Relaxed structures: F-43m SiGe(110) on R-3m Bi2Te3(0001)

4 cells of SiGe(110) on 5 of Bi2Te3(0001), with [1-10] along [10-10]; the film is strained by −0.7% and −2.7% in the plane and +1.0% along its normal. The learned potential PET-MAD placed the film on the substrate, for up to three pairs of terminations. DFT then relaxed up to 6 Å on each side of the interface, with the rest of the substrate held and the rest of the film rigid, and the same atoms of each slab alone.

The strained slab of F-43m SiGe(110) alone (Ge48H8Si48), relaxed in r2SCAN+rVV10:
104
Lattice="0 7.6092 0 -10.983 -3.8046 0 0 0 38.4" pbc="T T F"
Ge -7.443 0.724 7.579
Ge -1.951 0.724 7.579
Ge -7.443 4.528 7.579
Ge -1.951 4.528 7.579
Si -8.648 -1.179 8.364
Si -8.648 2.626 8.364
Si -3.157 2.626 8.364
Si -3.157 6.431 8.364
Si -6.387 0.723 9.808
Si -0.895 0.723 9.808
Si -6.387 4.527 9.808
Si -0.895 4.528 9.808
Ge -10.457 -1.179 9.884
Ge -4.966 -1.179 9.884
Ge -10.457 2.625 9.884
Ge -4.966 2.625 9.884
Ge -7.682 0.723 11.835
Ge -2.191 0.723 11.835
Ge -7.682 4.528 11.835
Ge -2.191 4.528 11.835
Si -9.095 -1.179 11.873
Si -3.604 -1.179 11.873
Si -9.095 2.626 11.873
Si -3.604 2.626 11.873
Ge -10.45 -1.18 13.835
Ge -4.959 -1.18 13.835
Si -6.359 0.722 13.835
Si -0.868 0.722 13.835
Ge -10.45 2.624 13.835
Ge -4.959 2.624 13.835
Si -6.359 4.527 13.835
Si -0.868 4.527 13.835
Si -9.105 -1.18 15.81
Si -3.614 -1.18 15.81
Ge -7.705 0.722 15.809
Ge -2.213 0.722 15.809
Si -9.105 2.624 15.81
Si -3.614 2.624 15.81
Ge -7.705 4.527 15.809
Ge -2.213 4.527 15.809
Ge -10.45 -1.18 17.784
Ge -4.959 -1.18 17.784
Si -6.359 0.722 17.784
Si -0.868 0.722 17.784
Ge -10.45 2.624 17.784
Ge -4.959 2.624 17.784
Si -6.359 4.527 17.784
Si -0.868 4.527 17.784
Si -9.105 -1.18 19.759
Si -3.614 -1.18 19.759
Ge -7.705 0.722 19.759
Ge -2.213 0.722 19.759
Si -9.105 2.624 19.759
Si -3.614 2.624 19.759
Ge -7.705 4.527 19.759
Ge -2.213 4.527 19.759
Ge -10.45 -1.18 21.734
Ge -4.959 -1.18 21.734
Si -6.359 0.722 21.734
Si -0.868 0.722 21.734
Ge -10.45 2.624 21.734
Ge -4.959 2.624 21.734
Si -6.359 4.527 21.734
Si -0.868 4.527 21.734
Si -9.105 -1.18 23.709
Si -3.614 -1.18 23.709
Ge -7.705 0.722 23.709
Ge -2.213 0.722 23.709
Si -9.105 2.624 23.709
Si -3.614 2.624 23.709
Ge -7.705 4.527 23.709
Ge -2.213 4.527 23.709
Ge -10.448 -1.179 25.679
Ge -4.956 -1.179 25.679
Si -6.36 0.724 25.68
Si -0.868 0.724 25.68
Ge -10.448 2.626 25.679
Ge -4.956 2.626 25.679
Si -6.36 4.529 25.68
Si -0.868 4.529 25.68
Si -9.107 -1.177 27.655
Si -3.615 -1.177 27.655
Ge -7.702 0.725 27.653
Ge -2.21 0.725 27.653
Si -9.107 2.628 27.655
Si -3.615 2.628 27.655
Ge -7.702 4.53 27.653
Ge -2.21 4.53 27.653
Ge -10.467 -1.173 29.601
Ge -4.976 -1.173 29.601
Si -6.354 0.729 29.616
Si -0.863 0.729 29.616
Ge -10.467 2.632 29.601
Ge -4.976 2.632 29.601
Si -6.354 4.534 29.616
Si -0.863 4.534 29.616
H -9.553 -1.171 30.837
H -4.061 -1.171 30.837
H -7.254 0.731 30.806
H -1.762 0.731 30.806
H -9.553 2.634 30.837
H -4.061 2.634 30.837
H -7.254 4.536 30.806
H -1.762 4.536 30.806
